Computed properties of LaSH (P-6m2)

This crystal was derived from ScSH (P-6m2; itself a constructed crystal) by replacing Sc by Y, then replacing Y by La.

Method
Our DFT code relaxed the cell in r2SCAN, with our DFT code's soft PAW datasets, plane waves to 500 eV, Gaussian smearing of 0.1 eV. That geometry also served for the hybrid HSE06 (VASP) and RPA@r2SCAN (VASP). A copy was also relaxed with PBEsol (GPAW).

Computing times, on virtual CPUs of a shared AMD EPYC server
Method | k-points | One run
r2SCAN (our DFT code) | 9×9×7 | 16 s on 1 CPU
r2SCAN (VASP) | 9×9×7 | not given
PBEsol (GPAW) | 9×9×7 | not given
SCAN (VASP) | 9×9×7 | not given
HSE06 (VASP) | 10×10×8 | not given
DD-r2SCANH (our DFT code) | 5×5×4 | 23 s on 1 CPU
RPA@r2SCAN (VASP) | n/a | not given
HSE06+BSE (VASP) | 9×9×8 | not given
One run is the wall time to compute the 3-atom cell from scratch, at fixed geometry with those k-points, plus any analysis of its bands, orbitals and charges, which differs between methods. HSE06 (VASP) takes its exact exchange from every second k-point along each axis. One run of DD-r2SCANH (our DFT code) leaves out the run for its permittivity. The time of a method with +BSE in its name includes its semilocal bands and screening, but not the run whose gap it borrows. The RPA's time for a cell covers about twenty starts of its program, on the primitive cell and several k-meshes, which count as one run.

The formation energy's elemental references include the S8 molecule. The RPA's numerical error is about 5 meV per atom in a crystal with a clear gap and 15 in one without, or at times three times that, so it doesn't resolve smaller differences.

Properties
Property | Method and value
Band gap (eV) | r2SCAN gives 2.44, HSE06 gives 2.88, PBEsol gives 1.80
Formation energy (eV/atom) | r2SCAN gives −1.821, PBEsol gives −1.635, RPA@r2SCAN gives −1.785
Volume per atom (Å³) | r2SCAN gives 18.40, PBEsol gives 17.63
Bulk modulus (GPa) | PBEsol gives 87
Harmonic-mean electron mass (m_e) | r2SCAN gives 0.419, PBEsol gives 0.367
Harmonic-mean hole mass (m_e) | r2SCAN gives 0.47, PBEsol gives 0.40
Shear modulus (GPa) | PBEsol gives 54
Debye temperature from elasticity (K) | PBEsol gives 403
Highest TO phonon at Γ (cm⁻¹) | PBEsol gives 1131

In r2SCAN the gap is indirect; the valence edge is mainly S p and H s; the conduction edge is mainly La d and La f. Excitons were added by the Bethe-Salpeter equation (HSE06+BSE, in VASP), on r2SCAN bands moved rigidly to the gap of HSE06. The equation's k-mesh and limited bands can put its refractive index 5% off, or 10% near the absorption edge. HSE06's gap is often 1 to 3 eV too narrow in a wide-gap crystal, and about 1 eV in a thin film, which puts the excitons too low by as much, and an index up to 15% too high. In HSE06+BSE, the mean refractive index at 589 nm is 2.82.

Stability
At 0 K, PBEsol finds no imaginary vibration at the zone centre.

Structure
The crystal is hexagonal (P-6m2). Its primitive cell in extended XYZ format, in Å:
3
Lattice="4.0122 0 0 -2.0061 3.4746 0 0 0 3.9599" pbc="T T T"
H 0 2.316 0
S 2.006 1.158 1.98
La 0 0 0